Relaxed point defects in GaInTe2 (P63mc)

Each is one defect in a periodic cell, named by the atoms that it adds and removes. Nearby atoms may have rearranged, and its site needn't be the most stable one. Unless it was free, the lattice is the bulk crystal's, which may come from another functional.

One interstitial In atom (Ga14In15Te28, charge +2, atomic moments summing to 0.6 μB), relaxed in r2SCAN+rVV10:
57
Lattice="8.3788 7.2562 0 -2.0947 10.8844 0 0 0 17.2947" pbc="T T T"
Te -0.005 2.46 1.496
Te 2.092 6.041 1.519
Te 6.238 6.02 1.493
Te 0.04 9.646 1.496
Te 4.18 9.68 1.521
Te 2.105 13.3 1.533
Te 6.278 13.282 1.531
Ga 8.366 7.25 2.531
Ga 2.091 3.626 2.702
Ga -0.019 7.239 2.701
Ga 4.163 7.267 2.7
Ga 2.086 10.885 2.718
Ga 6.259 10.871 2.725
Ga 4.186 14.508 2.716
In 8.373 7.258 5.087
In 2.183 3.674 5.306
In -0.017 7.148 5.302
In 4.089 7.326 5.305
In 6.187 10.901 5.331
In 2.15 10.953 5.322
In 4.211 14.433 5.32
Te 0.014 2.411 6.618
Te 6.284 6.068 6.612
Te -0.011 9.666 6.61
Te 2.092 6.045 6.819
Te 4.166 9.676 6.846
Te 2.108 13.322 6.832
Te 6.289 13.293 6.834
In -2.088 10.875 8.565
Te 0.006 4.837 10.426
Te 4.181 4.823 10.432
Te 2.111 8.455 10.419
Te 4.196 12.092 10.431
Te 6.307 8.455 10.632
Te -0.01 12.069 10.639
Te 6.282 15.729 10.636
Ga 2.093 3.691 11.695
Ga 0.088 7.223 11.69
Ga 4.151 7.2 11.693
Ga 2.183 10.824 11.698
Ga 6.305 10.962 11.698
Ga 4.129 14.466 11.702
Ga -2.08 10.871 11.943
In 2.107 3.637 14.298
In 0.027 7.254 14.292
In 4.197 7.252 14.297
In 2.122 10.864 14.302
In 6.3 10.902 14.3
In 4.188 14.51 14.305
In -2.079 10.884 14.51
Te 0.01 4.841 15.718
Te 4.192 4.839 15.722
Te 2.103 8.454 15.726
Te 4.192 12.092 15.722
Te 6.238 8.503 15.755
Te 0.07 12.122 15.757
Te 6.293 15.654 15.757

Te in place of one Ga atom (Ga13In14Te29, charge +1), relaxed in r2SCAN+rVV10:
56
Lattice="8.3788 7.2562 0 -2.0947 10.8844 0 0 0 17.2947" pbc="T T T"
Te 0.027 2.915 1.642
Te 5.845 5.919 1.615
Te 2.023 5.985 1.636
Te 4.286 9.717 1.64
Te 2.037 13.216 1.614
Te 6.198 13.393 1.638
Te 0.414 9.438 1.684
Te 8.363 7.258 2.382
Ga -0.031 7.098 2.934
Ga 3.994 7.348 2.896
Ga 2.259 10.899 2.945
Ga 6.22 11.032 2.949
Ga 4.046 14.426 2.875
Ga 2.215 3.662 2.968
In 8.357 7.281 5.333
In -0.033 7.155 5.527
In 4.052 7.323 5.492
In 2.159 10.946 5.541
In 6.205 10.95 5.547
In 4.131 14.446 5.48
In 2.159 3.673 5.564
Te 6.27 6.087 6.732
Te -0.01 2.393 6.809
Te -0.043 9.693 6.762
Te 2.075 6.061 7.043
Te 4.184 9.672 7.027
Te 6.233 13.34 7.023
Te 2.095 13.313 7.057
Te 4.223 4.832 10.348
Te 6.302 8.447 10.333
Te 0.011 12.077 10.326
Te 6.297 15.719 10.327
Te 0.017 4.822 10.352
Te 2.107 8.459 10.354
Te 4.206 12.083 10.365
Ga 2.134 3.604 11.541
Ga 0.015 7.254 11.55
Ga -2.067 10.872 11.549
Ga 4.225 7.244 11.559
Ga 2.111 10.877 11.562
Ga 6.313 10.855 11.555
Ga 4.231 14.505 11.567
In 2.113 3.597 14.148
In 4.236 7.244 14.166
In 0.014 7.279 14.154
In -2.072 10.88 14.157
In 2.105 10.889 14.167
In 6.297 10.858 14.158
In 4.232 14.515 14.178
Te 0.011 4.84 15.558
Te 4.193 4.816 15.598
Te 2.128 8.455 15.586
Te 6.314 8.453 15.629
Te 0.001 12.079 15.627
Te 4.205 12.085 15.597
Te 6.308 15.736 15.637

Te in place of one In atom (Ga14In13Te29, charge +1), relaxed in r2SCAN+rVV10:
56
Lattice="8.3788 7.2562 0 -2.0947 10.8844 0 0 0 17.2947" pbc="T T T"
Te 2.074 6.052 1.627
Te 4.176 9.674 1.636
Te 2.1 13.311 1.631
Te -0.019 2.425 1.671
Te 6.266 6.058 1.709
Te -0.018 9.69 1.72
Te 6.271 13.318 1.653
Ga 2.087 3.636 2.824
Ga -0.019 7.247 2.872
Ga 4.134 7.267 2.853
Ga 8.34 7.289 2.918
Ga 2.098 10.907 2.853
Ga 6.251 10.901 2.853
Ga 4.165 14.515 2.876
In 2.165 3.612 5.428
In -0.016 7.211 5.48
In 4.073 7.3 5.457
In 2.155 10.913 5.456
In 6.243 10.927 5.461
In 4.148 14.483 5.489
Te 8.34 7.246 5.773
Te 2.057 5.987 6.946
Te 4.218 9.676 6.948
Te 0.023 2.653 7.025
Te 6.031 5.994 7.043
Te 2.089 13.279 6.974
Te 6.255 13.335 6.958
Te 0.271 9.558 7.052
Te 0.006 4.83 10.321
Te 4.205 4.837 10.311
Te 2.111 8.466 10.318
Te 6.303 8.465 10.316
Te 0.009 12.088 10.295
Te 4.203 12.091 10.304
Te 6.294 15.729 10.294
Ga 2.115 3.609 11.516
Ga 0.014 7.267 11.513
Ga 4.222 7.253 11.522
Ga -2.063 10.882 11.528
Ga 2.117 10.893 11.521
Ga 6.296 10.878 11.531
Ga 4.224 14.506 11.517
In 2.118 3.613 14.128
In 0.013 7.249 14.121
In 4.204 7.247 14.127
In -2.075 10.879 14.137
In 2.111 10.885 14.131
In 6.298 10.876 14.138
In 4.21 14.507 14.127
Te 0.013 4.828 15.566
Te 4.203 4.832 15.571
Te 2.098 8.462 15.564
Te 6.289 8.455 15.574
Te 0.01 12.088 15.585
Te 4.2 12.091 15.576
Te 6.298 15.713 15.575

Te in place of one In atom (Ga14In13Te29, charge +2, atomic moments summing to 0.6 μB), relaxed in r2SCAN+rVV10:
56
Lattice="8.3788 7.2562 0 -2.0947 10.8844 0 0 0 17.2947" pbc="T T T"
Te 2.084 6.053 1.631
Te 4.177 9.673 1.645
Te 2.093 13.317 1.636
Te -0.012 2.445 1.687
Te 6.26 6.05 1.723
Te -0.002 9.678 1.715
Te 6.265 13.314 1.652
Ga 2.1 3.652 2.85
Ga 8.358 7.283 2.807
Ga -0.02 7.228 2.867
Ga 4.129 7.275 2.874
Ga 2.105 10.917 2.857
Ga 6.237 10.908 2.864
Ga 4.162 14.497 2.887
In 2.152 3.647 5.458
In -0.029 7.189 5.475
In 4.086 7.294 5.486
In 2.148 10.932 5.463
In 6.21 10.927 5.477
In 4.156 14.464 5.504
Te 8.318 7.275 5.687
Te 0.004 2.591 7.038
Te 2.054 6.028 6.99
Te 0.137 9.613 6.999
Te 4.184 9.677 6.981
Te 2.075 13.295 6.997
Te 6.264 13.321 6.992
Te 6.109 5.996 7.073
Te 0.012 4.812 10.303
Te 4.236 4.848 10.288
Te 2.098 8.467 10.298
Te 6.3 8.466 10.318
Te 0.019 12.088 10.322
Te 4.206 12.086 10.298
Te 6.307 15.716 10.303
Ga 2.138 3.625 11.495
Ga 0.024 7.25 11.505
Ga 4.218 7.259 11.511
Ga -2.07 10.875 11.526
Ga 2.13 10.883 11.52
Ga 6.298 10.874 11.525
Ga 4.234 14.499 11.514
In 2.139 3.635 14.124
In 0.015 7.234 14.126
In 4.202 7.249 14.127
In -2.082 10.874 14.137
In 2.121 10.873 14.129
In 6.299 10.873 14.135
In 4.212 14.504 14.128
Te 0.021 4.812 15.564
Te 4.221 4.839 15.577
Te 2.094 8.456 15.564
Te 6.288 8.453 15.573
Te 0.015 12.095 15.551
Te 4.202 12.087 15.572
Te 6.302 15.71 15.569

Ga in place of one Te atom (Ga15In14Te27, charge +1), relaxed in r2SCAN+rVV10:
56
Lattice="8.3788 7.2562 0 -2.0947 10.8844 0 0 0 17.2947" pbc="T T T"
Te 0.023 2.387 1.353
Te 6.299 6.043 1.647
Te 4.177 9.613 1.638
Te 6.289 13.315 1.611
Te 2.06 6.058 1.656
Te 0.021 9.698 1.667
Te 2.104 13.303 1.667
Ga 6.358 10.821 2.628
Ga 1.989 3.585 2.748
Ga -0.002 0.092 2.794
Ga 4.197 14.516 2.838
Ga 4.172 7.198 2.87
Ga -0.033 7.288 2.864
Ga 2.123 10.883 2.872
In 6.606 10.642 5.24
In 0.047 0.531 5.404
In 1.668 3.383 5.368
In 4.147 7.083 5.483
In -0.072 7.357 5.478
In 2.17 10.949 5.489
In 4.195 14.566 5.451
Te 1.942 5.885 6.84
Te 6.467 6.194 6.846
Te 4.348 9.607 6.794
Te 6.289 13.111 6.8
Te 1.939 13.446 6.816
Te -0.058 9.854 6.86
Ga 7.292 10.235 8.2
Te 4.21 4.791 10.317
Te 2.11 8.431 10.269
Te 0.016 12.061 10.31
Te 4.222 12.067 10.321
Te 6.303 15.682 10.311
Te 0.026 4.801 10.449
Te 6.299 8.417 10.456
Ga 2.14 10.834 11.514
Ga 2.173 3.552 11.584
Ga 4.131 7.175 11.565
Ga 0.034 7.301 11.562
Ga -2.008 10.812 11.578
Ga 6.271 10.872 11.642
Ga 4.224 14.485 11.561
In 2.141 10.834 14.131
In 2.153 3.578 14.192
In 0.047 7.238 14.173
In 4.197 7.202 14.175
In -2.039 10.824 14.184
In 6.309 10.857 14.237
In 4.227 14.475 14.175
Te 0.052 4.821 15.597
Te 4.227 4.8 15.632
Te 2.124 8.441 15.62
Te 6.304 8.397 15.578
Te 0.057 12.033 15.599
Te 4.189 12.058 15.625
Te 6.313 15.67 15.625

Ga in place of one Te atom (Ga15In14Te27, charge +3), relaxed in r2SCAN+rVV10:
56
Lattice="8.3788 7.2562 0 -2.0947 10.8844 0 0 0 17.2947" pbc="T T T"
Te 0.049 2.368 1.539
Te 2.118 6.009 1.766
Te 6.35 5.998 1.782
Te 0.098 9.643 1.767
Te 4.262 9.607 1.823
Te 6.341 13.238 1.811
Te 2.169 13.259 1.811
Ga 2.062 3.547 2.825
Ga -2.026 10.919 2.828
Ga 6.418 10.78 2.896
Ga 0.033 7.247 2.989
Ga 4.214 7.171 2.983
Ga 2.167 10.841 3.024
Ga 4.25 14.481 2.993
In 0.104 0.292 5.486
In 1.842 3.399 5.488
In 4.2 7.076 5.597
In -0.031 7.278 5.602
In 6.666 10.588 5.58
In 2.24 10.867 5.636
In 4.269 14.477 5.612
Te 2.013 5.859 6.956
Te 6.482 6.124 6.951
Te 4.374 9.54 6.973
Te -0.003 9.783 6.987
Te 6.355 13.104 6.982
Te 2.013 13.358 6.962
Ga -0.103 2.506 8.325
Te 2.042 8.519 10.102
Te 4.131 4.868 10.166
Te -0.117 12.181 10.204
Te 4.146 12.166 10.152
Te 6.213 15.775 10.175
Te -0.058 4.834 10.274
Te 6.277 8.545 10.256
Ga 2.11 10.912 11.342
Ga 4.075 7.263 11.363
Ga -0.044 7.393 11.378
Ga 4.141 14.567 11.419
Ga 2.091 3.684 11.479
Ga 8.346 7.261 11.472
Ga 6.177 10.961 11.482
In -0.044 7.26 14.002
In 4.174 7.295 13.987
In 2.029 10.939 13.971
In 4.15 14.545 14.031
In 2.064 3.658 14.087
In 8.347 7.279 14.08
In 6.22 10.925 14.09
Te 2.05 8.51 15.387
Te -0.053 4.884 15.486
Te 4.157 4.904 15.469
Te 6.221 8.485 15.478
Te -0.024 12.113 15.491
Te 4.09 12.129 15.476
Te 6.249 15.729 15.476

Ga in place of one Te atom (Ga15In14Te27, charge -3), loosely relaxed in r2SCAN+rVV10:
56
Lattice="8.3788 7.2562 0 -2.0947 10.8844 0 0 0 17.2947" pbc="T T T"
Ga -0.005 2.483 1.069
Te 6.225 6.027 1.742
Te 2.105 6.074 1.744
Te 0.015 9.679 1.745
Te 4.192 9.714 1.732
Te 2.131 13.3 1.719
Te 6.27 13.363 1.78
Ga -0.049 0.426 2.551
Ga 1.775 3.425 2.604
Ga 6.616 10.712 2.625
Ga 0.006 7.284 2.907
Ga 4.162 7.3 2.906
Ga 2.091 10.902 2.907
Ga 4.152 14.529 2.954
In 8.353 7.353 5.236
In 2.056 3.605 5.288
In 6.297 10.858 5.3
In -0.011 7.286 5.512
In 4.169 7.286 5.519
In 2.09 10.914 5.525
In 4.156 14.532 5.557
Te -0.003 2.44 6.905
Te 2.09 6.013 6.911
Te 6.336 6.118 6.904
Te -0.075 9.74 6.892
Te 6.283 13.27 6.911
Te 4.214 9.722 6.952
Te 2.039 13.343 6.973
Te 0.016 4.821 10.321
Te 2.101 8.444 10.277
Te 6.258 15.732 10.341
Te 4.172 4.806 10.385
Te 6.306 8.472 10.354
Te 0.014 12.091 10.355
Te 4.247 12.084 10.375
Ga 2.13 10.847 11.543
Ga 2.077 3.614 11.604
Ga 0.015 7.254 11.558
Ga 4.198 7.263 11.554
Ga -2.07 10.885 11.581
Ga 6.359 10.876 11.604
Ga 4.209 14.506 11.582
In 2.053 3.608 14.234
In -0.006 7.106 14.185
In 4.226 7.293 14.173
In -2.08 10.872 14.206
In 2.061 10.86 14.162
In 6.352 10.852 14.235
In 4.202 14.494 14.191
Te 4.184 4.837 15.598
Te 2.068 8.428 15.593
Te 4.195 12.052 15.6
Te 6.297 15.697 15.623
Te 6.306 8.436 15.711
Te 0.001 12.072 15.693
Te 0 4.764 15.814

Ga in place of one Te atom (Ga15In14Te27, charge +2, atomic moments summing to 0.6 μB), relaxed in r2SCAN+rVV10:
56
Lattice="8.3788 7.2562 0 -2.0947 10.8844 0 0 0 17.2947" pbc="T T T"
Te 0.04 2.366 1.491
Te 2.108 6.022 1.74
Te 0.091 9.643 1.748
Te 6.339 6 1.754
Te 4.25 9.596 1.793
Te 6.339 13.249 1.779
Te 2.173 13.258 1.781
Ga 2.055 3.548 2.795
Ga -2.033 10.922 2.818
Ga 6.41 10.778 2.878
Ga 0.024 7.248 2.978
Ga 4.21 7.167 2.973
Ga 2.163 10.841 3.002
Ga 4.251 14.483 2.976
In 1.799 3.384 5.435
In 0.091 0.35 5.453
In 6.711 10.565 5.533
In 4.193 7.068 5.584
In -0.035 7.291 5.59
In 2.243 10.87 5.617
In 4.271 14.481 5.59
Te 2.001 5.844 6.932
Te 6.494 6.134 6.932
Te 4.387 9.545 6.944
Te 1.993 13.373 6.926
Te -0.018 9.802 6.96
Te 6.355 13.087 6.954
Ga -0.122 2.504 8.342
Te 2.044 8.506 10.135
Te 4.152 4.867 10.187
Te -0.084 12.164 10.232
Te 4.148 12.159 10.172
Te 6.222 15.765 10.2
Te -0.05 4.867 10.298
Te 6.252 8.526 10.295
Ga 4.075 7.257 11.411
Ga -0.039 7.389 11.425
Ga 2.112 10.903 11.375
Ga 4.15 14.557 11.442
Ga 2.099 3.686 11.478
Ga 8.35 7.259 11.481
Ga 6.192 10.962 11.491
In -0.034 7.285 14.043
In 4.15 7.291 14.03
In 2.043 10.923 14.001
In 2.073 3.662 14.084
In 8.346 7.271 14.087
In 6.229 10.928 14.095
In 4.152 14.55 14.053
Te -0.04 4.882 15.495
Te 4.156 4.892 15.502
Te 2.054 8.513 15.462
Te 6.225 8.486 15.486
Te -0.024 12.114 15.492
Te 4.104 12.128 15.492
Te 6.247 15.733 15.511

In in place of one Te atom (Ga14In15Te27, charge +1), relaxed in r2SCAN+rVV10:
56
Lattice="8.3788 7.2562 0 -2.0947 10.8844 0 0 0 17.2947" pbc="T T T"
Te 0.003 2.398 1.361
Te 6.281 6.019 1.646
Te 2.06 6.07 1.648
Te 4.188 9.615 1.677
Te 0.039 9.675 1.671
Te 2.131 13.278 1.674
Te 6.295 13.304 1.66
Ga -0.002 0.074 2.721
Ga 2.013 3.585 2.687
Ga 6.355 10.815 2.734
Ga 4.172 7.194 2.886
Ga -0.027 7.275 2.899
Ga 2.123 10.868 2.911
Ga 4.203 14.507 2.877
In 0.008 0.434 5.325
In 1.714 3.438 5.296
In 6.653 10.593 5.35
In 4.143 7.099 5.501
In -0.091 7.335 5.514
In 2.192 10.91 5.528
In 4.233 14.534 5.495
Te 4.353 9.589 6.849
Te 1.921 13.434 6.81
Te 1.946 5.873 6.859
Te 6.456 6.182 6.865
Te -0.09 9.868 6.863
Te 6.302 13.093 6.856
In -0.035 2.483 8.247
Te 4.18 4.85 10.302
Te 2.064 8.476 10.269
Te 4.179 12.128 10.303
Te 6.245 15.738 10.317
Te -0.016 4.894 10.449
Te 6.235 8.487 10.437
Te -0.003 12.103 10.405
Ga 2.16 10.859 11.541
Ga 2.134 3.663 11.59
Ga 4.089 7.232 11.562
Ga -0.015 7.375 11.58
Ga 6.235 10.939 11.609
Ga 4.175 14.529 11.561
Ga 6.269 18.116 11.59
In 2.111 3.641 14.19
In 4.148 7.247 14.175
In 0.003 7.307 14.194
In 2.115 10.871 14.157
In 6.26 10.913 14.21
In 4.183 14.53 14.176
In 6.276 18.129 14.193
Te 4.185 4.846 15.64
Te -0.004 4.869 15.59
Te 2.091 8.483 15.649
Te 6.248 8.462 15.581
Te 0.012 12.083 15.58
Te 4.157 12.118 15.632
Te 6.265 15.723 15.645

In in place of one Te atom (Ga14In15Te27, charge +3), relaxed in r2SCAN+rVV10:
56
Lattice="8.3788 7.2562 0 -2.0947 10.8844 0 0 0 17.2947" pbc="T T T"
Te 0.007 2.405 1.528
Te 2.085 6.055 1.74
Te 6.301 6.027 1.767
Te 0.061 9.676 1.751
Te 4.213 9.653 1.795
Te 2.132 13.295 1.786
Te 6.29 13.288 1.791
Ga 0.023 0.066 2.793
Ga 2.026 3.591 2.784
Ga 6.371 10.826 2.859
Ga 4.18 7.223 2.972
Ga -0.007 7.274 2.975
Ga 2.121 10.884 3.014
Ga 4.2 14.514 3.005
In 0.047 0.122 5.45
In 1.967 3.552 5.441
In 6.469 10.731 5.532
In 4.174 7.139 5.582
In -0.049 7.296 5.584
In 2.18 10.896 5.624
In 4.231 14.508 5.619
Te 2.003 5.935 6.991
Te 6.405 6.132 7.002
Te 4.305 9.582 7.003
Te -0.031 9.785 7.017
Te 6.328 13.18 7.02
Te 1.994 13.374 6.995
In -0.036 2.418 8.13
Te 2.058 8.495 10.147
Te 4.154 4.843 10.211
Te 4.173 12.141 10.187
Te 6.225 15.753 10.209
Te -0.037 4.813 10.303
Te 6.302 8.525 10.302
Te -0.09 12.154 10.286
Ga 4.097 7.24 11.404
Ga -0.035 7.369 11.417
Ga 2.154 10.879 11.392
Ga 2.105 3.678 11.523
Ga 6.205 10.943 11.519
Ga 4.164 14.535 11.462
Ga 6.262 18.11 11.527
In -0.029 7.247 14.041
In 4.193 7.278 14.03
In 2.053 10.915 14.019
In 2.08 3.64 14.129
In 8.36 7.253 14.133
In 6.239 10.907 14.126
In 4.169 14.521 14.074
Te 2.068 8.484 15.432
Te -0.038 4.868 15.519
Te 4.176 4.88 15.506
Te 6.24 8.471 15.52
Te -0.006 12.093 15.526
Te 4.111 12.104 15.52
Te 6.268 15.703 15.525

In in place of one Te atom (Ga14In15Te27, charge -1), relaxed in r2SCAN+rVV10:
56
Lattice="8.3788 7.2562 0 -2.0947 10.8844 0 0 0 17.2947" pbc="T T T"
Te 2.183 13.259 1.647
Te 6.176 5.979 1.674
Te 2.176 6.114 1.669
Te 0.022 9.575 1.679
Te 4.12 9.728 1.666
Te 6.269 13.421 1.68
In -0.007 2.416 2.003
Ga 2.161 3.651 2.685
Ga 6.239 10.955 2.71
Ga 6.237 18.068 2.684
Ga 0.036 7.207 2.905
Ga 4.194 7.338 2.91
Ga 2.028 10.884 2.891
Ga 4.155 14.51 2.934
In 2.177 3.663 5.33
In 6.213 10.941 5.344
In 6.272 18.055 5.328
In 0.006 7.242 5.517
In 4.181 7.291 5.521
In 2.072 10.896 5.504
In 4.165 14.515 5.543
Te 0.006 2.422 6.702
Te 2.109 6.018 6.942
Te 6.293 6.078 6.945
Te -0.022 9.682 6.936
Te 4.198 9.72 6.945
Te 2.068 13.304 6.971
Te 6.288 13.292 6.954
Te -0.001 4.828 10.318
Te 4.186 4.837 10.349
Te 2.088 8.467 10.35
Te 6.291 8.463 10.322
Te -0.007 12.101 10.314
Te 4.193 12.085 10.345
Te 6.293 15.724 10.343
Ga -2.076 10.891 11.549
Ga 2.088 10.894 11.549
Ga 4.206 14.508 11.545
Ga 2.096 3.619 11.55
Ga 0.01 7.235 11.56
Ga 4.212 7.264 11.554
Ga 6.306 10.871 11.55
In 4.197 14.514 14.147
In 2.087 3.619 14.16
In 0.004 7.239 14.171
In 4.214 7.258 14.166
In -2.083 10.892 14.159
In 2.088 10.894 14.159
In 6.305 10.869 14.159
Te -0.002 4.816 15.644
Te 4.183 4.828 15.591
Te 2.099 8.466 15.586
Te 6.303 8.467 15.643
Te -0.015 12.099 15.639
Te 4.197 12.091 15.58
Te 6.281 15.725 15.594

In in place of one Te atom (Ga14In15Te27, charge -3), loosely relaxed in r2SCAN+rVV10:
56
Lattice="8.3788 7.2562 0 -2.0947 10.8844 0 0 0 17.2947" pbc="T T T"
Te -0.046 2.417 1.625
Te 6.224 6.075 1.628
Te -0.032 9.679 1.699
Te 4.171 9.697 1.671
Te 2.063 13.301 1.686
Te 6.277 13.314 1.72
Te 2.061 6.027 1.77
Ga 4.144 14.556 2.847
Ga -0.036 7.279 2.946
Ga 4.164 7.288 2.911
Ga 2.065 10.878 2.888
Ga 1.992 3.556 3.015
Ga 8.302 7.27 2.999
Ga 6.28 10.85 3.023
In 4.197 14.601 5.443
In 4.187 7.308 5.531
In 2.051 10.911 5.503
In -0.035 0.55 5.617
In -0.019 7.253 5.554
In 1.72 3.291 5.661
In 6.592 10.594 5.681
Te 2.122 5.96 6.834
Te 6.33 6.105 6.896
Te -0.076 9.715 6.867
Te 4.127 9.728 6.944
Te 6.219 13.286 6.853
Te 2.127 13.359 6.864
In -0.027 2.609 7.817
Te 6.341 8.49 10.17
Te 0.007 12.099 10.233
Te 0.036 4.877 10.27
Te 4.198 4.857 10.288
Te 2.064 8.463 10.262
Te 4.199 12.093 10.293
Te 6.291 15.726 10.315
Ga 6.325 10.889 11.444
Ga 0.015 0.025 11.456
Ga 2.137 3.627 11.478
Ga 0.036 7.283 11.543
Ga 4.206 7.332 11.49
Ga 2.107 10.87 11.508
Ga 4.192 14.523 11.496
In 2.125 3.594 14.094
In 4.112 7.211 14.125
In 2.136 10.791 14.145
In 6.297 10.849 14.063
In -2.085 10.879 14.074
In 4.187 14.493 14.107
In 0.074 7.282 14.158
Te 0.008 4.806 15.526
Te 6.266 8.43 15.522
Te 0.013 12.055 15.546
Te 6.279 15.717 15.545
Te 4.187 4.78 15.599
Te 4.225 12.075 15.561
Te 2.11 8.437 15.734

In in place of one Te atom (Ga14In15Te27, charge +2, atomic moments summing to 0.6 μB), relaxed in r2SCAN+rVV10:
56
Lattice="8.3788 7.2562 0 -2.0947 10.8844 0 0 0 17.2947" pbc="T T T"
Te -0.006 2.395 1.402
Te 6.283 6.024 1.669
Te 2.057 6.058 1.655
Te 4.19 9.626 1.702
Te 0.045 9.674 1.667
Te 2.124 13.278 1.683
Te 6.288 13.295 1.68
Ga 0.009 0.061 2.712
Ga 2.016 3.581 2.679
Ga 6.351 10.82 2.741
Ga 4.16 7.197 2.889
Ga -0.028 7.279 2.897
Ga 2.114 10.872 2.926
Ga 4.193 14.507 2.886
In 0.035 0.363 5.35
In 1.776 3.455 5.318
In 6.603 10.629 5.396
In 4.146 7.108 5.505
In -0.089 7.324 5.513
In 2.188 10.908 5.543
In 4.226 14.522 5.503
Te 1.94 13.418 6.847
Te 1.954 5.885 6.867
Te 6.446 6.167 6.867
Te 4.336 9.581 6.876
Te -0.071 9.838 6.892
Te 6.301 13.119 6.884
In -0.021 2.468 8.244
Te 2.068 8.483 10.244
Te 4.178 4.849 10.29
Te 4.184 12.133 10.288
Te 6.244 15.74 10.299
Te -0.018 4.867 10.426
Te 6.264 8.496 10.408
Te -0.029 12.118 10.395
Ga 4.093 7.232 11.531
Ga 2.169 10.861 11.514
Ga 2.137 3.668 11.594
Ga -0.014 7.383 11.552
Ga 6.231 10.934 11.601
Ga 4.178 14.532 11.553
Ga 6.27 18.107 11.594
In 4.168 7.26 14.148
In 2.095 10.894 14.134
In 2.103 3.647 14.198
In -0.005 7.289 14.168
In 8.372 7.255 14.2
In 6.255 10.913 14.205
In 4.178 14.53 14.167
Te -0.014 4.873 15.595
Te 4.184 4.863 15.625
Te 2.089 8.492 15.598
Te 6.246 8.468 15.588
Te 0.011 12.094 15.591
Te 4.144 12.116 15.619
Te 6.267 15.72 15.627

In in place of one Te atom (Ga14In15Te27, charge -2, atomic moments summing to 0.5 μB), loosely relaxed in r2SCAN+rVV10:
56
Lattice="8.3788 7.2562 0 -2.0947 10.8844 0 0 0 17.2947" pbc="T T T"
Te -0.066 2.466 1.572
Te 6.219 6.093 1.645
Te 2.043 6.035 1.743
Te -0.019 9.69 1.69
Te 4.144 9.684 1.689
Te 2.082 13.32 1.665
Te 6.257 13.318 1.735
Ga 2.007 3.57 2.942
Ga -0.049 7.286 2.935
Ga 4.128 7.277 2.921
Ga 8.318 7.326 2.87
Ga 2.062 10.916 2.895
Ga 4.146 14.576 2.867
Ga 6.245 10.852 3.025
In 0.063 0.597 5.448
In 4.113 7.2 5.544
In -0.05 7.258 5.544
In 2.081 10.926 5.513
In 4.23 14.646 5.469
In 1.807 3.135 5.556
In 6.485 10.507 5.677
Te 2.009 5.796 6.814
Te 6.424 6.236 6.847
Te 6.214 13.219 6.845
Te -0.096 9.755 6.852
Te 2.166 13.383 6.905
Te 4.056 9.624 6.977
In -0.048 2.658 7.854
Te 0.022 4.886 10.327
Te 4.21 4.862 10.279
Te 2.069 8.46 10.273
Te 6.322 8.49 10.253
Te 0.013 12.105 10.257
Te 4.213 12.094 10.297
Te 6.297 15.727 10.311
Ga 2.146 3.64 11.493
Ga 4.186 7.302 11.505
Ga -2.065 10.901 11.487
Ga 2.121 10.879 11.509
Ga 6.313 10.899 11.502
Ga 4.203 14.523 11.502
Ga 0.031 7.304 11.561
In 2.133 3.6 14.107
In 4.159 7.22 14.13
In 2.142 10.818 14.136
In -2.074 10.871 14.101
In 6.306 10.859 14.111
In 4.204 14.494 14.114
In 0.056 7.271 14.166
Te 6.285 8.434 15.547
Te 0.026 4.815 15.552
Te 4.2 4.797 15.592
Te 0.022 12.061 15.556
Te 4.222 12.081 15.578
Te 6.286 15.713 15.572
Te 2.12 8.442 15.68
